Relaxed structures: GaSe

In GaSe, every Se atom was replaced by S or Te. Each began in the structure of GaSe, and the atoms and the lattice relaxed within its symmetry.

GaSe (Fm-3m), relaxed in LDA (VASP):
{"group": "Fm-3m", "cell": {"a": 5.386}, "sites": [["Ga", "4a", 0, 0, 0], ["Se", "4b", 0, 0, 0.5]]}

GaSe (Fm-3m), relaxed in MS-B86bl (VASP):
{"group": "Fm-3m", "cell": {"a": 5.519}, "sites": [["Ga", "4a", 0, 0, 0], ["Se", "4b", 0, 0, 0.5]]}

GaSe (Fm-3m), relaxed in r2SCAN+D4 (VASP):
{"group": "Fm-3m", "cell": {"a": 5.446}, "sites": [["Ga", "4a", 0, 0, 0], ["Se", "4b", 0, 0, 0.5]]}

GaS (Fm-3m), relaxed in r2SCAN (our DFT code):
{"group": "Fm-3m", "cell": {"a": 5.217}, "sites": [["Ga", "4a", 0, 0, 0], ["S", "4b", 0, 0, 0.5]]}

GaS (Fm-3m), relaxed in PBEsol (GPAW):
{"group": "Fm-3m", "cell": {"a": 5.187}, "sites": [["Ga", "4a", 0, 0, 0], ["S", "4b", 0, 0, 0.5]]}

GaS (Fm-3m), relaxed in LDA (VASP):
{"group": "Fm-3m", "cell": {"a": 5.137}, "sites": [["Ga", "4a", 0, 0, 0], ["S", "4b", 0, 0, 0.5]]}

GaS (Fm-3m), relaxed in MS-B86bl (VASP):
{"group": "Fm-3m", "cell": {"a": 5.249}, "sites": [["Ga", "4a", 0, 0, 0], ["S", "4b", 0, 0, 0.5]]}

GaS (Fm-3m), relaxed in r2SCAN+D4 (VASP):
{"group": "Fm-3m", "cell": {"a": 5.188}, "sites": [["Ga", "4a", 0, 0, 0], ["S", "4b", 0, 0, 0.5]]}

GaS (Fm-3m), relaxed in HSE06 (our DFT code):
{"group": "Fm-3m", "cell": {"a": 5.216}, "sites": [["Ga", "4a", 0, 0, 0], ["S", "4b", 0, 0, 0.5]]}

GaTe (Fm-3m), relaxed in r2SCAN (our DFT code):
{"group": "Fm-3m", "cell": {"a": 5.858}, "sites": [["Ga", "4a", 0, 0, 0], ["Te", "4b", 0, 0, 0.5]]}

GaTe (Fm-3m), relaxed in LDA (VASP):
{"group": "Fm-3m", "cell": {"a": 5.755}, "sites": [["Ga", "4a", 0, 0, 0], ["Te", "4b", 0, 0, 0.5]]}

GaTe (Fm-3m), relaxed in MS-B86bl (VASP):
{"group": "Fm-3m", "cell": {"a": 5.843}, "sites": [["Ga", "4a", 0, 0, 0], ["Te", "4b", 0, 0, 0.5]]}

GaTe (Fm-3m), relaxed in r2SCAN+D4 (VASP):
{"group": "Fm-3m", "cell": {"a": 5.827}, "sites": [["Ga", "4a", 0, 0, 0], ["Te", "4b", 0, 0, 0.5]]}

GaTe (Fm-3m), relaxed in HSE06 (our DFT code):
{"group": "Fm-3m", "cell": {"a": 5.85}, "sites": [["Ga", "4a", 0, 0, 0], ["Te", "4b", 0, 0, 0.5]]}

GaS (Fm-3m), held on the lattice of GaSe, relaxed in r2SCAN (our DFT code):
{"group": "Fm-3m", "cell": {"a": 5.474}, "sites": [["Ga", "4a", 0, 0, 0], ["S", "4b", 0, 0, 0.5]]}

GaS (Fm-3m), held on the lattice of GaSe, relaxed in PBEsol (GPAW):
{"group": "Fm-3m", "cell": {"a": 5.431}, "sites": [["Ga", "4a", 0, 0, 0], ["S", "4b", 0, 0, 0.5]]}

GaS (Fm-3m), held on the lattice of GaSe, relaxed in LDA (VASP):
{"group": "Fm-3m", "cell": {"a": 5.386}, "sites": [["Ga", "4a", 0, 0, 0], ["S", "4b", 0, 0, 0.5]]}

GaS (Fm-3m), held on the lattice of GaSe, relaxed in MS-B86bl (VASP):
{"group": "Fm-3m", "cell": {"a": 5.519}, "sites": [["Ga", "4a", 0, 0, 0], ["S", "4b", 0, 0, 0.5]]}

GaS (Fm-3m), held on the lattice of GaSe, relaxed in r2SCAN+D4 (VASP):
{"group": "Fm-3m", "cell": {"a": 5.446}, "sites": [["Ga", "4a", 0, 0, 0], ["S", "4b", 0, 0, 0.5]]}

GaS (Fm-3m), held on the lattice of GaSe, relaxed in HSE06 (our DFT code):
{"group": "Fm-3m", "cell": {"a": 5.47}, "sites": [["Ga", "4a", 0, 0, 0], ["S", "4b", 0, 0, 0.5]]}
